Relaxed structures from a DFT study of these cases:
- tetrakis(dimethylamido)hafnium adsorbed on a full inhibitor layer of benzotriazole (bound by benzotriazole → C6H4N3* + ½ H2; 4.7 per nm²) on bare Cu(111)
- the reaction Hf(NMe2)4 → Hf(NMe2)3* + NMe2* (Hf(NMe2)4 = tetrakis(dimethylamido)hafnium) at a full inhibitor layer of benzotriazole (bound by benzotriazole → C6H4N3* + ½ H2; 4.7 per nm²) on bare Cu(111)
- the reaction Hf(NMe2)4 → C8H23HfN4* + H* (by C-H scission; Hf(NMe2)4 = tetrakis(dimethylamido)hafnium) at a full inhibitor layer of benzotriazole (bound by benzotriazole → C6H4N3* + ½ H2; 4.7 per nm²) on bare Cu(111)
- the reaction [C6H4N3]* + Hf(NMe2)4 → NMe2* + [C6H4N3]Hf(NMe2)3* (Hf(NMe2)4 = tetrakis(dimethylamido)hafnium) at a full inhibitor layer of benzotriazole (bound by benzotriazole → C6H4N3* + ½ H2; 4.7 per nm²) on bare Cu(111)
- tetrakis(dimethylamido)hafnium adsorbed on a full inhibitor layer of benzotriazole (bound by benzotriazole → C6H4N3* + ½ H2; 4.7 per nm²), less one molecule per cell, on bare Cu(111)
- the reaction Hf(NMe2)4 → C8H23HfN4* + H* (by C-H scission; Hf(NMe2)4 = tetrakis(dimethylamido)hafnium) at a full inhibitor layer of benzotriazole (bound by benzotriazole → C6H4N3* + ½ H2; 4.7 per nm²), less one molecule per cell, on bare Cu(111)
- the reaction [C6H4N3]* + Hf(NMe2)4 → NMe2* + [C6H4N3]Hf(NMe2)3* (Hf(NMe2)4 = tetrakis(dimethylamido)hafnium) at a full inhibitor layer of benzotriazole (bound by benzotriazole → C6H4N3* + ½ H2; 4.7 per nm²), less one molecule per cell, on bare Cu(111)
- the reaction Hf(NMe2)4 → Hf(NMe2)3* + NMe2* (Hf(NMe2)4 = tetrakis(dimethylamido)hafnium) at a full inhibitor layer of benzotriazole (bound by benzotriazole → C6H4N3* + ½ H2; 4.7 per nm²), less one molecule per cell, on bare Cu(111)

They can include metastable forms and reference structures, such as a clean host or a free molecule. Learned potentials proposed many of the starting structures, and made any amorphous part.

A slab (C44Cu108H48HfN22), relaxed in r2SCAN+rVV10 with the first 54 atoms held:
223
Lattice="13.0813 0 0 -6.5407 11.3288 0 0 0 32.5" pbc="T T F"
Cu 2.907 0 6
Cu 7.267 0 6
Cu 11.628 0 6
Cu 0.727 1.259 6
Cu 5.087 1.259 6
Cu 9.448 1.259 6
Cu -1.454 2.518 6
Cu 2.907 2.518 6
Cu 7.267 2.518 6
Cu 0.727 3.776 6
Cu 5.087 3.776 6
Cu 9.448 3.776 6
Cu -1.454 5.035 6
Cu 2.907 5.035 6
Cu 7.267 5.035 6
Cu -3.634 6.294 6
Cu 0.727 6.294 6
Cu 5.087 6.294 6
Cu -1.454 7.553 6
Cu 2.907 7.553 6
Cu 7.267 7.553 6
Cu -3.634 8.811 6
Cu 0.727 8.811 6
Cu 5.087 8.811 6
Cu -5.814 10.07 6
Cu -1.453 10.07 6
Cu 2.907 10.07 6
Cu 1.454 0 8.056
Cu 5.814 0 8.056
Cu 10.174 0 8.056
Cu -0.727 1.259 8.056
Cu 3.634 1.259 8.056
Cu 7.994 1.259 8.056
Cu 1.454 2.518 8.056
Cu 5.814 2.518 8.056
Cu 10.174 2.518 8.056
Cu -0.727 3.776 8.056
Cu 3.634 3.776 8.056
Cu 7.994 3.776 8.056
Cu -2.907 5.035 8.056
Cu 1.454 5.035 8.056
Cu 5.814 5.035 8.056
Cu -0.727 6.294 8.056
Cu 3.634 6.294 8.056
Cu 7.994 6.294 8.056
Cu -2.907 7.553 8.056
Cu 1.454 7.553 8.056
Cu 5.814 7.553 8.056
Cu -5.087 8.811 8.056
Cu -0.727 8.811 8.056
Cu 3.634 8.811 8.056
Cu -2.907 10.07 8.056
Cu 1.454 10.07 8.056
Cu 5.814 10.07 8.056
Cu 2.172 1.24 10.068
Cu 6.526 1.22 10.128
Cu 10.912 1.249 10.115
Cu -0.029 2.496 10.081
Cu 4.377 2.503 10.13
Cu 8.701 2.527 10.094
Cu 2.187 3.768 10.095
Cu 6.512 3.766 10.082
Cu -0.035 5.009 10.097
Cu 8.71 5.011 10.087
Cu -2.193 6.256 10.078
Cu 2.192 6.271 10.097
Cu 6.508 6.305 10.148
Cu 0.004 7.543 10.091
Cu 4.348 7.533 10.069
Cu 8.706 7.541 10.124
Cu -2.206 8.789 10.084
Cu 2.171 8.794 10.136
Cu 6.548 8.776 10.103
Cu -4.359 10.038 10.087
Cu 0.016 10.044 10.106
Cu 4.329 10.073 10.113
Cu -2.175 11.326 10.105
Cu 2.17 11.316 10.067
Cu 6.523 11.301 10.086
Cu 10.892 3.747 10.179
Cu 4.354 5.016 10.169
Cu 9.44 1.287 12.039
Cu 0.758 1.235 12.072
Cu 2.886 2.454 12.089
Cu 7.236 2.5 12.091
Cu 0.71 3.732 12.071
Cu 7.234 5.035 12.075
Cu 0.726 6.24 12.067
Cu 9.438 6.269 12.067
Cu -1.473 7.521 12.063
Cu 2.925 7.583 12.115
Cu 5.097 8.821 12.051
Cu -1.442 10.026 12.069
Cu 7.273 10.051 12.086
Cu -3.657 11.309 12.091
Cu 7.294 0.004 12.151
Cu 5.054 1.133 12.222
Cu -1.429 2.522 12.238
Cu 9.346 3.729 12.196
Cu 5.096 3.807 12.207
Cu 2.815 4.908 12.199
Cu -1.402 5.068 12.216
Cu 5.072 6.336 12.216
Cu 0.657 8.663 12.197
Cu -3.571 8.839 12.182
Cu 2.907 10.104 12.166
Cu 5.067 11.259 12.163
Cu 7.235 7.513 12.263
N 3.835 6.769 13.829
N 1.672 10.502 13.819
N 11.937 0.445 14.024
N -0.867 1.782 14.018
N 5.432 3.128 14.019
N 9.76 4.284 14.024
N -2.188 5.038 14.009
N 3.002 5.684 13.997
N -4.069 8.557 14.032
N 1.035 9.293 14.019
N 5.241 1.78 14.06
N 7.905 7.774 14.121
H 9.255 1.685 14.785
H 5.187 9.115 14.851
N 6.067 11.114 14.934
C 0.061 1.968 15.001
H 0.654 4.068 14.967
C 3.866 7.395 15.046
C 1.798 11.058 15.06
N 9.212 4.193 15.203
N 2.514 5.602 15.191
H -1.973 10.173 15.173
N 5.259 1.292 15.267
C 5.588 3.524 15.307
C -2 5.457 15.285
H 6.01 5.662 15.277
H -0.214 6.707 15.292
C -3.707 8.859 15.301
N 0.773 9.057 15.261
C 0.796 3.087 15.404
N 7.54 7.545 15.352
C 8.848 0.958 15.479
C 4.539 8.528 15.488
C 0.29 0.7 15.582
C -2.672 9.646 15.812
C 5.844 4.774 15.874
C -1.015 6.26 15.867
C 3.037 6.644 15.9
C 10.013 4.914 16.037
C 1.227 10.139 15.963
C 5.462 2.357 16.094
C -4.646 8.211 16.137
C 1.749 2.88 16.38
C 1.23 0.513 16.601
H 2.365 3.717 16.681
C 8.77 1.226 16.829
C 4.368 8.87 16.813
C 1.958 1.618 16.98
H -5.156 10.868 17.045
H 9.118 2.186 17.189
C 5.922 4.822 17.248
C -1.133 6.481 17.222
C 2.878 6.99 17.246
C -2.607 9.755 17.183
H 4.873 9.753 17.188
C 1.174 10.415 17.333
C 9.911 5.152 17.412
C 5.542 2.424 17.49
C -4.557 8.327 17.529
H -1.827 10.368 17.621
C 8.225 0.299 17.745
H 2.715 1.524 17.75
H 6.112 5.777 17.726
H -0.401 7.114 17.712
C 3.559 8.107 17.684
H 2.253 6.396 17.903
C 5.763 3.666 18.048
H 9.085 4.746 17.985
C -2.188 5.932 17.984
C -3.532 9.104 18.03
H 0.748 9.701 18.026
H 5.444 1.531 18.095
H -1.318 3.191 18.142
H 11.106 1.542 18.248
H 7.819 7.821 18.177
H -0.248 1.83 18.461
C -1.245 2.239 18.684
H 3.468 8.419 18.718
H 8.197 0.562 18.796
H 2.647 3.859 18.95
H -2.231 6.15 19.045
H 5.821 3.763 19.126
H -3.432 9.224 19.103
H 6.613 9.663 19.126
H 5.303 10.835 19.338
H 1.008 4.277 19.484
C 1.991 3.943 19.83
C 6.005 10.192 19.876
H 3.806 1.974 19.991
H 9.546 2.32 20.1
N 11.655 2.401 20.118
H 10.223 3.952 20.081
H 5.416 9.429 20.411
N 1.887 2.688 20.541
C 10.372 2.941 20.483
H 2.416 4.737 20.466
N -6.264 10.969 20.786
C 3.189 2.163 20.885
H -4.677 9.568 20.969
Hf 0.194 1.669 21.066
H 3.101 1.215 21.427
H 3.755 2.857 21.527
H 10.279 2.993 21.569
C -5.399 10.128 21.583
H 7.108 9.385 22.159
H -4.829 10.723 22.304
N -0.008 1.932 23.073
H 11.807 0.261 23.229
H 1.258 3.587 23.286
C 12.252 1.035 23.861
C 0.627 2.938 23.895
H 11.433 1.568 24.366
H -0.114 3.569 24.409
H -0.243 0.529 24.644
H 1.258 2.486 24.676

A slab (C44Cu108H48HfN22), relaxed in r2SCAN+rVV10 with the first 54 atoms held:
223
Lattice="13.0813 0 0 -6.5407 11.3288 0 0 0 32.5" pbc="T T F"
Cu 2.907 0 6
Cu 7.267 0 6
Cu 11.628 0 6
Cu 0.727 1.259 6
Cu 5.087 1.259 6
Cu 9.448 1.259 6
Cu -1.454 2.518 6
Cu 2.907 2.518 6
Cu 7.267 2.518 6
Cu 0.727 3.776 6
Cu 5.087 3.776 6
Cu 9.448 3.776 6
Cu -1.454 5.035 6
Cu 2.907 5.035 6
Cu 7.267 5.035 6
Cu -3.634 6.294 6
Cu 0.727 6.294 6
Cu 5.087 6.294 6
Cu -1.454 7.553 6
Cu 2.907 7.553 6
Cu 7.267 7.553 6
Cu -3.634 8.811 6
Cu 0.727 8.811 6
Cu 5.087 8.811 6
Cu -5.814 10.07 6
Cu -1.453 10.07 6
Cu 2.907 10.07 6
Cu 1.454 0 8.056
Cu 5.814 0 8.056
Cu 10.174 0 8.056
Cu -0.727 1.259 8.056
Cu 3.634 1.259 8.056
Cu 7.994 1.259 8.056
Cu 1.454 2.518 8.056
Cu 5.814 2.518 8.056
Cu 10.174 2.518 8.056
Cu -0.727 3.776 8.056
Cu 3.634 3.776 8.056
Cu 7.994 3.776 8.056
Cu -2.907 5.035 8.056
Cu 1.454 5.035 8.056
Cu 5.814 5.035 8.056
Cu -0.727 6.294 8.056
Cu 3.634 6.294 8.056
Cu 7.994 6.294 8.056
Cu -2.907 7.553 8.056
Cu 1.454 7.553 8.056
Cu 5.814 7.553 8.056
Cu -5.087 8.811 8.056
Cu -0.727 8.811 8.056
Cu 3.634 8.811 8.056
Cu -2.907 10.07 8.056
Cu 1.454 10.07 8.056
Cu 5.814 10.07 8.056
Cu 2.175 1.249 10.041
Cu 4.357 0.011 10.13
Cu 6.518 1.218 10.116
Cu 10.923 1.245 10.114
Cu -0.014 2.499 10.095
Cu 4.363 2.495 10.149
Cu 8.713 2.519 10.079
Cu 2.17 3.752 10.079
Cu 6.516 3.768 10.075
Cu 4.356 5.009 10.092
Cu 8.723 5.021 10.098
Cu -2.2 6.268 10.082
Cu 2.159 6.291 10.118
Cu 6.544 6.308 10.107
Cu 0.014 7.523 10.128
Cu 4.328 7.541 10.077
Cu -2.203 8.798 10.084
Cu 2.167 8.795 10.148
Cu 6.541 8.78 10.097
Cu 0.015 10.044 10.098
Cu -4.354 10.061 10.089
Cu 4.336 10.072 10.13
Cu 2.176 11.307 10.066
Cu 6.533 11.319 10.107
Cu 10.896 3.757 10.172
Cu -0.033 5.046 10.158
Cu 8.708 7.544 10.158
Cu 9.457 1.258 12.028
Cu 7.232 2.501 12.05
Cu 2.891 0.016 12.132
Cu 7.304 0.032 12.13
Cu 0.768 1.228 12.122
Cu 2.86 2.497 12.139
Cu 0.721 3.762 12.085
Cu 2.896 4.979 12.066
Cu 7.236 5.028 12.065
Cu 5.075 6.279 12.076
Cu 9.443 6.298 12.127
Cu -1.478 7.538 12.054
Cu 5.087 8.777 12.083
Cu 7.262 10.031 12.06
Cu -1.457 10.058 12.068
Cu -1.415 2.529 12.196
Cu 9.341 3.679 12.169
Cu 5.064 3.82 12.18
Cu -1.478 5.061 12.242
Cu 2.974 7.556 12.164
Cu 0.634 8.709 12.17
Cu -3.579 8.855 12.169
Cu 2.894 10.083 12.179
Cu 5.091 11.221 12.196
Cu 5.094 1.177 12.274
Cu 0.708 6.205 12.283
Cu 7.199 7.494 12.29
H 2.168 1.241 13.132
N -2.676 5.392 13.942
N 1.507 10.583 13.868
N 11.996 1.828 14.038
N 5.234 3.251 14.033
N 9.503 4.362 13.999
N 2.618 7.126 14.031
N -4.191 8.747 14.014
N 0.798 9.421 14.011
N 11.79 0.487 14.073
N 1.537 6.324 14.13
N 5.25 1.901 14.152
N 7.784 7.981 14.161
H 9.166 1.687 14.923
H 5.544 5.922 15.049
H -2.097 10.453 15.009
H 4.689 8.786 15.14
C 1.656 11.083 15.127
N 8.985 4.185 15.177
C -2.61 5.883 15.216
H -1.079 7.437 15.228
N 0.505 9.15 15.244
C -3.875 9.213 15.242
C -0.961 2.22 15.323
C 5.521 3.754 15.254
H -0.471 4.342 15.288
C 3.015 7.401 15.293
N 5.222 11.32 15.28
H 2.189 1.314 15.399
N 5.522 1.501 15.37
N 1.224 6.037 15.37
N 7.367 7.916 15.4
C 8.758 0.94 15.595
C 5.642 5.069 15.712
C -2.831 10.029 15.686
C -1.79 6.851 15.797
C 4.023 8.232 15.79
H 2.77 3.345 15.873
C -0.72 3.474 15.886
C 9.57 5.117 15.987
C 1.036 10.161 15.994
C 11.936 1.057 16.112
C 5.705 2.639 16.101
C 2.126 6.704 16.142
C -4.841 8.673 16.123
C 1.856 1.134 16.424
H 1.421 0.168 16.658
C 2.519 3.329 16.937
C 8.716 1.145 16.956
C 5.932 5.232 17.048
C -2.77 10.267 17.043
H 1.788 4.109 17.135
C -1.899 7.012 17.163
C 4.11 8.336 17.161
N 1.952 2.032 17.324
C -0.803 3.558 17.257
H 9.111 2.073 17.354
C 6.027 2.825 17.45
C 9.446 5.314 17.366
H 6.044 6.237 17.436
C 1.022 10.367 17.376
H -1.967 10.89 17.417
C 11.834 1.152 17.5
H 3.417 3.538 17.522
C 2.234 6.82 17.533
C -4.762 8.925 17.499
H -1.271 7.751 17.649
H 4.873 8.98 17.587
H -0.671 4.522 17.732
C 8.152 0.198 17.838
C 6.117 4.124 17.907
H 8.743 4.729 17.945
C -2.814 6.265 17.937
C -3.716 9.715 17.94
C -1.098 2.422 18.049
C 3.232 7.639 18.022
H 0.571 9.641 18.043
H 11.559 0.294 18.099
H 6.216 1.977 18.093
H 1.543 6.304 18.189
H 7.606 8.48 18.184
H 4.082 1.826 18.747
H 8.162 0.404 18.904
H 6.358 4.306 18.95
H -2.87 6.45 19.004
H -3.61 9.92 19
H -1.356 2.56 19.097
H 3.341 7.767 19.094
H 4.675 0.341 19.49
Hf 1.138 1.866 19.464
H 7.006 10.366 19.498
C 4.136 1.28 19.688
H 0.234 5.595 19.922
H 5.283 10.361 19.911
H 2.655 5.304 20.063
N 2.817 1.028 20.227
N 1.231 3.748 20.188
H -0.835 4.215 20.158
C 6.282 10.66 20.266
H 4.757 1.866 20.384
H 3.33 3.704 20.384
N -0.176 0.752 20.534
C 0.122 4.643 20.46
C 2.486 4.36 20.598
H 10.881 1.02 21.094
H 6.499 10.064 21.166
H -3.176 10.572 21.221
C 2.909 0.224 21.429
C 11.901 1.19 21.475
H 0.058 4.88 21.531
H -1.071 2.255 21.692
H 2.491 4.578 21.675
H 1.924 0.065 21.865
H 3.543 0.715 22.182
H 11.983 0.65 22.429

A slab (C44Cu108H48HfN22), relaxed in r2SCAN+rVV10 with the first 54 atoms held:
223
Lattice="13.0813 0 0 -6.5407 11.3288 0 0 0 32.5" pbc="T T F"
Cu 2.907 0 6
Cu 7.267 0 6
Cu 11.628 0 6
Cu 0.727 1.259 6
Cu 5.087 1.259 6
Cu 9.448 1.259 6
Cu -1.454 2.518 6
Cu 2.907 2.518 6
Cu 7.267 2.518 6
Cu 0.727 3.776 6
Cu 5.087 3.776 6
Cu 9.448 3.776 6
Cu -1.454 5.035 6
Cu 2.907 5.035 6
Cu 7.267 5.035 6
Cu -3.634 6.294 6
Cu 0.727 6.294 6
Cu 5.087 6.294 6
Cu -1.454 7.553 6
Cu 2.907 7.553 6
Cu 7.267 7.553 6
Cu -3.634 8.811 6
Cu 0.727 8.811 6
Cu 5.087 8.811 6
Cu -5.814 10.07 6
Cu -1.453 10.07 6
Cu 2.907 10.07 6
Cu 1.454 0 8.056
Cu 5.814 0 8.056
Cu 10.174 0 8.056
Cu -0.727 1.259 8.056
Cu 3.634 1.259 8.056
Cu 7.994 1.259 8.056
Cu 1.454 2.518 8.056
Cu 5.814 2.518 8.056
Cu 10.174 2.518 8.056
Cu -0.727 3.776 8.056
Cu 3.634 3.776 8.056
Cu 7.994 3.776 8.056
Cu -2.907 5.035 8.056
Cu 1.454 5.035 8.056
Cu 5.814 5.035 8.056
Cu -0.727 6.294 8.056
Cu 3.634 6.294 8.056
Cu 7.994 6.294 8.056
Cu -2.907 7.553 8.056
Cu 1.454 7.553 8.056
Cu 5.814 7.553 8.056
Cu -5.087 8.811 8.056
Cu -0.727 8.811 8.056
Cu 3.634 8.811 8.056
Cu -2.907 10.07 8.056
Cu 1.454 10.07 8.056
Cu 5.814 10.07 8.056
Cu 2.175 1.249 10.042
Cu 4.356 0.01 10.13
Cu 6.517 1.217 10.116
Cu 10.922 1.244 10.114
Cu -0.015 2.499 10.096
Cu 8.712 2.519 10.079
Cu 2.169 3.751 10.08
Cu 6.514 3.767 10.075
Cu 4.355 5.008 10.092
Cu 8.722 5.02 10.098
Cu -2.201 6.267 10.082
Cu 2.158 6.29 10.119
Cu 6.543 6.308 10.107
Cu 0.013 7.522 10.13
Cu 4.327 7.54 10.078
Cu -2.204 8.797 10.084
Cu 2.165 8.793 10.148
Cu 6.54 8.778 10.097
Cu 0.015 10.043 10.1
Cu -4.355 10.06 10.089
Cu 4.337 10.071 10.129
Cu 2.175 11.306 10.066
Cu 6.532 11.319 10.107
Cu 4.362 2.495 10.15
Cu 10.895 3.756 10.172
Cu -0.034 5.045 10.16
Cu 8.707 7.543 10.158
Cu 9.455 1.256 12.028
Cu 7.23 2.5 12.049
Cu 2.889 0.014 12.132
Cu 7.305 0.032 12.131
Cu 0.767 1.226 12.121
Cu 2.858 2.496 12.14
Cu 0.721 3.762 12.087
Cu 2.895 4.977 12.067
Cu 7.235 5.027 12.065
Cu 5.073 6.278 12.077
Cu 9.443 6.295 12.127
Cu -1.479 7.537 12.055
Cu 5.086 8.775 12.084
Cu 7.26 10.03 12.061
Cu -1.459 10.057 12.069
Cu -1.415 2.53 12.194
Cu 9.339 3.677 12.17
Cu 5.063 3.82 12.182
Cu -1.479 5.061 12.243
Cu 2.971 7.555 12.165
Cu 0.633 8.71 12.175
Cu -3.581 8.853 12.17
Cu 2.893 10.08 12.174
Cu 5.088 11.218 12.197
Cu 5.092 1.175 12.273
Cu 0.706 6.205 12.287
Cu 7.198 7.491 12.288
H 2.165 1.24 13.132
N -2.681 5.39 13.94
N 1.487 10.593 13.873
N 11.996 1.83 14.035
N 5.234 3.248 14.035
N 9.498 4.36 14.001
N 2.617 7.127 14.032
N -4.196 8.749 14.014
N 0.79 9.424 14.019
N 11.787 0.49 14.072
N 5.245 1.898 14.149
N 1.535 6.326 14.135
N 7.783 7.977 14.159
H 9.142 1.698 14.928
H -2.109 10.46 15.014
H 5.549 5.915 15.062
H 4.696 8.781 15.131
C 1.644 11.089 15.133
N 8.982 4.188 15.181
C -2.613 5.885 15.212
H -1.08 7.437 15.214
C -3.883 9.213 15.243
C -0.965 2.224 15.319
C 5.518 3.746 15.258
H -0.468 4.345 15.283
C 3.02 7.401 15.292
N 0.507 9.147 15.252
N 5.214 11.325 15.28
H 2.177 1.298 15.403
N 5.512 1.492 15.367
N 1.228 6.039 15.376
N 7.366 7.906 15.397
C 8.742 0.947 15.6
C 5.643 5.059 15.721
C -2.842 10.032 15.689
C -1.791 6.854 15.787
C 4.032 8.229 15.785
H 2.772 3.326 15.873
C -0.721 3.479 15.881
C 9.567 5.123 15.986
C 1.036 10.16 16.002
C 11.926 1.063 16.11
C 5.696 2.627 16.102
C 2.134 6.705 16.145
C -4.846 8.666 16.123
C 1.843 1.122 16.428
H 1.403 0.159 16.665
C 2.513 3.317 16.935
C 8.711 1.148 16.963
C -2.783 10.267 17.047
H 1.781 4.099 17.122
C 5.93 5.215 17.059
C -1.898 7.02 17.153
C 4.127 8.331 17.156
N 1.943 2.023 17.327
C -0.807 3.564 17.253
H 9.104 2.076 17.361
C 9.444 5.326 17.364
C 1.032 10.362 17.384
H -1.983 10.894 17.423
C 11.821 1.161 17.497
C 6.015 2.806 17.452
H 3.408 3.53 17.524
H 6.045 6.218 17.451
C 2.249 6.819 17.535
C -4.768 8.914 17.499
H -1.268 7.76 17.635
H 4.894 8.972 17.578
H -0.672 4.528 17.727
C 8.159 0.195 17.846
C 6.11 4.104 17.914
H 8.74 4.745 17.946
C -2.813 6.278 17.93
C -3.726 9.708 17.942
C -1.108 2.431 18.046
C 3.251 7.635 18.02
H 11.54 0.304 18.096
H 6.2 1.955 18.092
H 0.592 9.631 18.053
H 1.559 6.304 18.194
H 7.603 8.463 18.183
H 4.077 1.877 18.808
H 8.177 0.397 18.913
H 6.35 4.281 18.958
H -2.869 6.47 18.997
H -3.621 9.911 19.002
H -1.367 2.572 19.093
H 3.365 7.761 19.092
H 4.667 0.361 19.486
Hf 1.13 1.852 19.464
H 6.978 10.359 19.465
C 4.122 1.287 19.722
H 0.218 5.586 19.936
H 5.255 10.36 19.875
H 2.633 5.305 20.056
N 2.8 1.006 20.237
N 1.221 3.738 20.178
H -0.847 4.201 20.174
C 6.254 10.649 20.235
H 3.324 3.706 20.342
N -0.197 0.737 20.519
H 4.734 1.843 20.451
C 0.113 4.629 20.468
C 2.478 4.352 20.579
H 10.855 1.011 21.058
H 6.467 10.041 21.127
H -3.183 10.52 21.171
C 2.885 0.156 21.409
C 11.872 1.171 21.453
H 0.06 4.858 21.542
H -1.098 2.234 21.681
H 2.498 4.553 21.659
H -4.646 11.297 21.822
H 3.499 0.627 22.19
H 11.939 0.622 22.403

A slab (C44Cu108H48HfN22), relaxed in r2SCAN+rVV10 with the first 54 atoms held:
223
Lattice="13.0813 0 0 -6.5407 11.3288 0 0 0 32.5" pbc="T T F"
Cu 2.907 0 6
Cu 7.267 0 6
Cu 11.628 0 6
Cu 0.727 1.259 6
Cu 5.087 1.259 6
Cu 9.448 1.259 6
Cu -1.454 2.518 6
Cu 2.907 2.518 6
Cu 7.267 2.518 6
Cu 0.727 3.776 6
Cu 5.087 3.776 6
Cu 9.448 3.776 6
Cu -1.454 5.035 6
Cu 2.907 5.035 6
Cu 7.267 5.035 6
Cu -3.634 6.294 6
Cu 0.727 6.294 6
Cu 5.087 6.294 6
Cu -1.454 7.553 6
Cu 2.907 7.553 6
Cu 7.267 7.553 6
Cu -3.634 8.811 6
Cu 0.727 8.811 6
Cu 5.087 8.811 6
Cu -5.814 10.07 6
Cu -1.453 10.07 6
Cu 2.907 10.07 6
Cu 1.454 0 8.056
Cu 5.814 0 8.056
Cu 10.174 0 8.056
Cu -0.727 1.259 8.056
Cu 3.634 1.259 8.056
Cu 7.994 1.259 8.056
Cu 1.454 2.518 8.056
Cu 5.814 2.518 8.056
Cu 10.174 2.518 8.056
Cu -0.727 3.776 8.056
Cu 3.634 3.776 8.056
Cu 7.994 3.776 8.056
Cu -2.907 5.035 8.056
Cu 1.454 5.035 8.056
Cu 5.814 5.035 8.056
Cu -0.727 6.294 8.056
Cu 3.634 6.294 8.056
Cu 7.994 6.294 8.056
Cu -2.907 7.553 8.056
Cu 1.454 7.553 8.056
Cu 5.814 7.553 8.056
Cu -5.087 8.811 8.056
Cu -0.727 8.811 8.056
Cu 3.634 8.811 8.056
Cu -2.907 10.07 8.056
Cu 1.454 10.07 8.056
Cu 5.814 10.07 8.056
Cu 2.178 6.274 10.041
Cu 8.682 0.002 10.102
Cu 2.167 1.221 10.08
Cu 10.889 1.244 10.076
Cu 0.001 2.492 10.114
Cu 4.368 2.501 10.117
Cu 8.728 2.555 10.11
Cu 2.145 3.762 10.092
Cu 6.515 3.765 10.088
Cu 10.893 3.785 10.135
Cu -0.038 5.001 10.098
Cu 4.365 5.003 10.078
Cu 8.737 5.024 10.107
Cu -2.172 6.261 10.095
Cu 6.541 6.301 10.074
Cu -4.351 7.538 10.143
Cu 4.355 7.547 10.053
Cu -0.018 7.559 10.097
Cu 2.127 8.787 10.105
Cu 6.543 8.816 10.096
Cu -4.361 10.016 10.137
Cu 4.335 10.073 10.068
Cu -2.154 11.315 10.126
Cu 6.515 11.308 10.108
Cu 6.523 1.22 10.151
Cu -2.208 8.811 10.158
Cu 0.004 10.032 10.207
Cu 2.904 5.038 12.048
Cu 0.769 6.255 11.993
Cu 9.404 1.298 12.088
Cu 2.855 2.502 12.053
Cu 7.263 2.542 12.074
Cu 11.586 2.477 12.055
Cu 7.27 5.051 12.056
Cu -3.564 6.253 12.11
Cu 5.055 6.321 12.081
Cu -1.451 7.46 12.086
Cu 2.933 7.516 12.067
Cu 7.193 7.532 12.102
Cu 5.026 8.804 12.053
Cu 2.841 10.012 12.064
Cu -5.8 10.065 12.146
Cu -3.621 11.294 12.071
Cu 4.901 11.306 12.13
Cu 0.739 1.222 12.16
Cu 5.048 1.265 12.23
Cu 0.661 3.758 12.164
Cu 5.086 3.89 12.182
Cu -1.5 9.998 12.2
Cu 7.341 0.013 12.253
Cu 9.457 3.79 12.272
Cu 0.747 8.648 12.391
Cu -3.61 8.729 12.384
Cu -0.854 5.575 13.591
N -6.158 11.228 13.83
N 0.392 4.055 14.049
N 7.45 7.866 13.968
N -0.925 10.298 14.03
N 5.559 11.243 13.961
N 4.81 2.024 14.071
N 4.837 3.382 14.054
N 0.304 10.869 14.102
N 9.642 4.385 14.17
H 2.21 5.129 14.238
H -1.24 2.729 14.319
N -4.352 8.101 14.333
N 0.861 7.798 14.36
H 3.424 9.1 14.357
H 7.55 2.469 14.577
N -2.451 5.151 14.635
C -0.329 3.071 14.827
C 1.618 4.37 14.768
H 2.233 3.471 14.893
N -0.105 7.052 14.901
H -3.506 11.225 14.942
N 6.611 7.708 14.961
H 0.298 2.204 15.058
C -5.672 11.197 15.105
C 8.812 4.118 15.221
N -1.423 9.985 15.186
N 5.158 11.216 15.192
N 4.646 1.535 15.267
C 4.687 3.783 15.34
C 1.818 7.991 15.313
C 3.06 8.627 15.266
C 7.847 3.124 15.393
H 4.818 5.961 15.385
C 0.618 10.908 15.421
H 9.204 0.306 15.595
C -4.372 11.231 15.59
C -4.37 8.061 15.697
H -0.644 3.488 15.8
H 1.412 4.762 15.773
N -2.591 5.408 15.938
C 4.706 5.042 15.952
C 6.29 11.173 15.96
C 4.553 2.599 16.102
C 7.368 7.826 16.081
C -0.497 10.368 16.103
C 1.774 11.288 16.109
N 0.157 6.774 16.194
H 10.495 2.724 16.34
C 9.31 4.838 16.319
H -2.346 8.341 16.385
C 3.799 8.658 16.426
H 4.764 9.137 16.417
C 1.357 7.372 16.489
C 7.398 2.931 16.677
C -3.374 8.187 16.672
H 6.756 2.094 16.886
C -4.23 11.245 16.96
H 11.35 1.574 17.346
C 4.634 5.045 17.33
C 6.452 11.129 17.349
C 10.691 2.446 17.371
H 0.53 2.818 17.434
H 2.178 3.437 17.358
C 6.985 7.749 17.426
H -3.231 11.263 17.373
C 4.485 2.628 17.499
C -0.532 10.3 17.498
C 1.747 11.149 17.482
C 8.722 4.751 17.584
C 3.304 8.11 17.619
C 7.767 3.777 17.741
Hf -0.919 5.33 17.73
C 2.094 7.453 17.673
H 5.956 7.568 17.694
H 9.741 2.134 17.816
C -5.338 11.181 17.828
H 4.653 5.989 17.854
C 1.307 3.333 18.002
C -3.775 8.137 17.988
H -1.41 9.931 18.013
H 5.6 11.047 18.012
H 9.175 0.067 18.052
H 4.431 1.712 18.075
N -1.782 3.512 18.134
C 4.545 3.863 18.095
C 0.605 10.695 18.172
H 9.044 5.383 18.397
C 7.967 7.922 18.369
N 0.82 4.606 18.516
H 3.894 8.2 18.526
H 1.749 7.012 18.592
H 7.311 3.62 18.712
H 1.592 2.668 18.829
H -0.177 8.012 18.799
H -3.035 8.258 18.764
H -5.165 11.147 18.898
H 4.511 3.94 19.176
N -1.468 6.43 19.338
H 0.637 10.634 19.255
H -0.853 2.1 19.414
H 7.716 7.887 19.424
C -1.504 2.986 19.464
H 2.56 5.206 19.585
C -0.775 7.665 19.642
C 1.498 4.966 19.739
H -1.479 8.474 19.891
H 10.64 2.675 19.953
H -1.017 3.72 20.105
H -2.866 5.129 20.219
H 1.026 5.827 20.215
C -2.343 6.06 20.431
H 1.463 4.134 20.461
H -0.11 7.559 20.514
H -3.097 6.842 20.609
H -1.782 5.932 21.369
